Relaxed surfaces of Pr4N3Br (P63/mmc)

Miller indices refer to the conventional cell with roughly a = 3.7 Å, c = 26.9 Å. A slab's termination, or an adsorbate's site, needn't be the most stable one. Unless it was free, the lattice is the bulk crystal's, which may come from another functional.

A (0001) slab (2 Br, 6 N and 8 Pr atoms), relaxed in RPBE with the first 11 atoms held:
16
Lattice="3.7662 0 0 -1.8831 3.2616 0 0 0 40.3086" pbc="T T F"
N 1.883 1.087 11.427
Pr 0 2.174 13.147
N 0 0 14.588
Pr 1.883 1.087 16.029
N 0 2.174 17.748
Pr 0 0 18.913
Br 1.883 1.087 21.396
Pr 0 0 23.878
N 0 2.174 25.043
Pr 1.883 1.087 26.762
N 0 0 28.203
Br 0 2.174 8.062
Pr 0 0 10.183
Pr 0 2.174 29.625
N 1.883 1.087 31.406
Pr 0 0 32.532

A (0001) slab with H added as an adsorbate (6 Br, 1 H, 18 N and 24 Pr atoms), relaxed in RPBE with the first 39 atoms held:
49
Lattice="0 6.5232 0 -5.6493 3.2616 0 0 0 40.3086" pbc="T T F"
Br -3.766 2.174 6.812
Br 0 2.174 6.812
Br -1.883 5.436 6.812
Pr 0 0 8.933
Pr -1.883 3.262 8.933
Pr -3.766 6.523 8.933
N -1.883 1.087 10.177
N -3.766 4.349 10.177
N 0 4.349 10.177
Pr -3.766 2.174 11.897
Pr 0 2.174 11.897
Pr -1.883 5.436 11.897
N 0 0 13.338
N -1.883 3.262 13.338
N -3.766 6.523 13.338
Pr -1.883 1.087 14.779
Pr -3.766 4.349 14.779
Pr 0 4.349 14.779
N -3.766 2.174 16.498
N 0 2.174 16.498
N -1.883 5.436 16.498
Pr 0 0 17.663
Pr -1.883 3.262 17.663
Pr -3.766 6.523 17.663
Br -1.883 1.087 20.146
Br -3.766 4.349 20.146
Br 0 4.349 20.146
Pr 0 0 22.628
Pr -1.883 3.262 22.628
Pr -3.766 6.523 22.628
N -3.766 2.174 23.793
N 0 2.174 23.793
N -1.883 5.436 23.793
Pr -1.883 1.087 25.512
Pr -3.766 4.349 25.512
Pr 0 4.349 25.512
N 0 0 26.953
N -1.883 3.262 26.953
N -3.766 6.523 26.953
Pr -3.766 2.174 28.382
Pr 0 2.174 28.385
Pr -1.883 5.436 28.385
N -1.918 1.107 30.121
N -3.766 4.309 30.121
N -5.614 7.631 30.121
Pr -5.606 3.237 31.311
Pr -1.926 3.237 31.311
Pr -3.766 6.573 31.311
H -3.766 2.174 32.414

A (0001) slab with H added as an adsorbate (6 Br, 1 H, 18 N and 24 Pr atoms), relaxed in RPBE with the first 39 atoms held:
49
Lattice="0 6.5232 0 -5.6493 3.2616 0 0 0 40.3086" pbc="T T F"
Br -3.766 2.174 6.812
Br 0 2.174 6.812
Br -1.883 5.436 6.812
Pr 0 0 8.933
Pr -1.883 3.262 8.933
Pr -3.766 6.523 8.933
N -1.883 1.087 10.177
N -3.766 4.349 10.177
N 0 4.349 10.177
Pr -3.766 2.174 11.897
Pr 0 2.174 11.897
Pr -1.883 5.436 11.897
N 0 0 13.338
N -1.883 3.262 13.338
N -3.766 6.523 13.338
Pr -1.883 1.087 14.779
Pr -3.766 4.349 14.779
Pr 0 4.349 14.779
N -3.766 2.174 16.498
N 0 2.174 16.498
N -1.883 5.436 16.498
Pr 0 0 17.663
Pr -1.883 3.262 17.663
Pr -3.766 6.523 17.663
Br -1.883 1.087 20.146
Br -3.766 4.349 20.146
Br 0 4.349 20.146
Pr 0 0 22.628
Pr -1.883 3.262 22.628
Pr -3.766 6.523 22.628
N -3.766 2.174 23.793
N 0 2.174 23.793
N -1.883 5.436 23.793
Pr -1.883 1.087 25.512
Pr -3.766 4.349 25.512
Pr 0 4.349 25.512
N 0 0 26.953
N -1.883 3.262 26.953
N -3.766 6.523 26.953
Pr -3.754 2.167 28.377
Pr -0.013 2.167 28.377
Pr -1.883 5.451 28.377
N -1.883 1.087 29.969
N -3.766 4.349 30.222
N 0 4.349 30.222
Pr -0.076 0.044 31.314
Pr -1.883 3.174 31.314
Pr -3.69 6.567 31.314
H -1.883 1.087 32.647

A (0001) slab with OH added as an adsorbate (6 Br, 1 H, 18 N, 1 O and 24 Pr atoms), relaxed in RPBE with the first 39 atoms held:
50
Lattice="0 6.5232 0 -5.6493 3.2616 0 0 0 40.3086" pbc="T T F"
Br -3.766 2.174 6.812
Br 0 2.174 6.812
Br -1.883 5.436 6.812
Pr 0 0 8.933
Pr -1.883 3.262 8.933
Pr -3.766 6.523 8.933
N -1.883 1.087 10.177
N -3.766 4.349 10.177
N 0 4.349 10.177
Pr -3.766 2.174 11.897
Pr 0 2.174 11.897
Pr -1.883 5.436 11.897
N 0 0 13.338
N -1.883 3.262 13.338
N -3.766 6.523 13.338
Pr -1.883 1.087 14.779
Pr -3.766 4.349 14.779
Pr 0 4.349 14.779
N -3.766 2.174 16.498
N 0 2.174 16.498
N -1.883 5.436 16.498
Pr 0 0 17.663
Pr -1.883 3.262 17.663
Pr -3.766 6.523 17.663
Br -1.883 1.087 20.146
Br -3.766 4.349 20.146
Br 0 4.349 20.146
Pr 0 0 22.628
Pr -1.883 3.262 22.628
Pr -3.766 6.523 22.628
N -3.766 2.174 23.793
N 0 2.174 23.793
N -1.883 5.436 23.793
Pr -1.883 1.087 25.512
Pr -3.766 4.349 25.512
Pr 0 4.349 25.512
N 0 0 26.953
N -1.883 3.262 26.953
N -3.766 6.523 26.953
Pr -3.766 2.175 28.379
Pr 0 2.175 28.379
Pr -1.883 5.436 28.376
N -3.717 4.378 30.129
N -0.05 4.378 30.129
N -1.883 7.554 30.129
Pr -1.883 3.325 31.327
Pr -3.711 6.492 31.327
Pr -0.055 6.492 31.327
O -1.883 5.437 32.729
H -1.883 5.437 33.697

A (0001) slab with OH added as an adsorbate (6 Br, 1 H, 18 N, 1 O and 24 Pr atoms), relaxed in RPBE with the first 39 atoms held:
50
Lattice="0 6.5232 0 -5.6493 3.2616 0 0 0 40.3086" pbc="T T F"
Br -3.766 2.174 6.812
Br 0 2.174 6.812
Br -1.883 5.436 6.812
Pr 0 0 8.933
Pr -1.883 3.262 8.933
Pr -3.766 6.523 8.933
N -1.883 1.087 10.177
N -3.766 4.349 10.177
N 0 4.349 10.177
Pr -3.766 2.174 11.897
Pr 0 2.174 11.897
Pr -1.883 5.436 11.897
N 0 0 13.338
N -1.883 3.262 13.338
N -3.766 6.523 13.338
Pr -1.883 1.087 14.779
Pr -3.766 4.349 14.779
Pr 0 4.349 14.779
N -3.766 2.174 16.498
N 0 2.174 16.498
N -1.883 5.436 16.498
Pr 0 0 17.663
Pr -1.883 3.262 17.663
Pr -3.766 6.523 17.663
Br -1.883 1.087 20.146
Br -3.766 4.349 20.146
Br 0 4.349 20.146
Pr 0 0 22.628
Pr -1.883 3.262 22.628
Pr -3.766 6.523 22.628
N -3.766 2.174 23.793
N 0 2.174 23.793
N -1.883 5.436 23.793
Pr -1.883 1.087 25.512
Pr -3.766 4.349 25.512
Pr 0 4.349 25.512
N 0 0 26.953
N -1.883 3.262 26.953
N -3.766 6.523 26.953
Pr 0 2.187 28.382
Pr -1.872 5.43 28.382
Pr -3.777 8.692 28.382
N 0 4.349 29.994
N -1.883 1.088 30.207
N -3.766 4.349 30.207
Pr -1.821 3.297 31.317
Pr 0.001 6.453 31.317
Pr -3.826 6.558 31.317
O -5.647 7.612 32.798
H -5.645 7.612 33.767

A (0001) slab with C added as an adsorbate (6 Br, 1 C, 18 N and 24 Pr atoms), relaxed in RPBE with the first 39 atoms held:
49
Lattice="0 6.5232 0 -5.6493 3.2616 0 0 0 40.3086" pbc="T T F"
Br -3.766 2.174 6.812
Br 0 2.174 6.812
Br -1.883 5.436 6.812
Pr 0 0 8.933
Pr -1.883 3.262 8.933
Pr -3.766 6.523 8.933
N -1.883 1.087 10.177
N -3.766 4.349 10.177
N 0 4.349 10.177
Pr -3.766 2.174 11.897
Pr 0 2.174 11.897
Pr -1.883 5.436 11.897
N 0 0 13.338
N -1.883 3.262 13.338
N -3.766 6.523 13.338
Pr -1.883 1.087 14.779
Pr -3.766 4.349 14.779
Pr 0 4.349 14.779
N -3.766 2.174 16.498
N 0 2.174 16.498
N -1.883 5.436 16.498
Pr 0 0 17.663
Pr -1.883 3.262 17.663
Pr -3.766 6.523 17.663
Br -1.883 1.087 20.146
Br -3.766 4.349 20.146
Br 0 4.349 20.146
Pr 0 0 22.628
Pr -1.883 3.262 22.628
Pr -3.766 6.523 22.628
N -3.766 2.174 23.793
N 0 2.174 23.793
N -1.883 5.436 23.793
Pr -1.883 1.087 25.512
Pr -3.766 4.349 25.512
Pr 0 4.349 25.512
N 0 0 26.953
N -1.883 3.262 26.953
N -3.766 6.523 26.953
Pr -1.883 5.436 28.387
Pr -3.766 2.175 28.458
Pr 0 2.174 28.458
N -3.696 4.389 30.013
N -0.07 4.389 30.014
N -1.883 7.53 30.013
Pr -1.883 3.41 31.384
Pr -3.638 6.449 31.383
Pr -0.129 6.449 31.384
C -1.884 5.436 32.576

A (0001) slab with O added as an adsorbate (6 Br, 18 N, 1 O and 24 Pr atoms), relaxed in RPBE with the first 39 atoms held:
49
Lattice="0 6.5232 0 -5.6493 3.2616 0 0 0 40.3086" pbc="T T F"
Br -3.766 2.174 6.812
Br 0 2.174 6.812
Br -1.883 5.436 6.812
Pr 0 0 8.933
Pr -1.883 3.262 8.933
Pr -3.766 6.523 8.933
N -1.883 1.087 10.177
N -3.766 4.349 10.177
N 0 4.349 10.177
Pr -3.766 2.174 11.897
Pr 0 2.174 11.897
Pr -1.883 5.436 11.897
N 0 0 13.338
N -1.883 3.262 13.338
N -3.766 6.523 13.338
Pr -1.883 1.087 14.779
Pr -3.766 4.349 14.779
Pr 0 4.349 14.779
N -3.766 2.174 16.498
N 0 2.174 16.498
N -1.883 5.436 16.498
Pr 0 0 17.663
Pr -1.883 3.262 17.663
Pr -3.766 6.523 17.663
Br -1.883 1.087 20.146
Br -3.766 4.349 20.146
Br 0 4.349 20.146
Pr 0 0 22.628
Pr -1.883 3.262 22.628
Pr -3.766 6.523 22.628
N -3.766 2.174 23.793
N 0 2.174 23.793
N -1.883 5.436 23.793
Pr -1.883 1.087 25.512
Pr -3.766 4.349 25.512
Pr 0 4.349 25.512
N 0 0 26.953
N -1.883 3.262 26.953
N -3.766 6.523 26.953
Pr -3.766 2.174 28.398
Pr 0 2.174 28.398
Pr -1.883 5.436 28.361
N -3.694 4.391 30.087
N -0.072 4.391 30.087
N -1.883 7.527 30.087
Pr -1.883 3.413 31.377
Pr -3.636 6.448 31.377
Pr -0.131 6.448 31.377
O -1.883 5.436 32.492
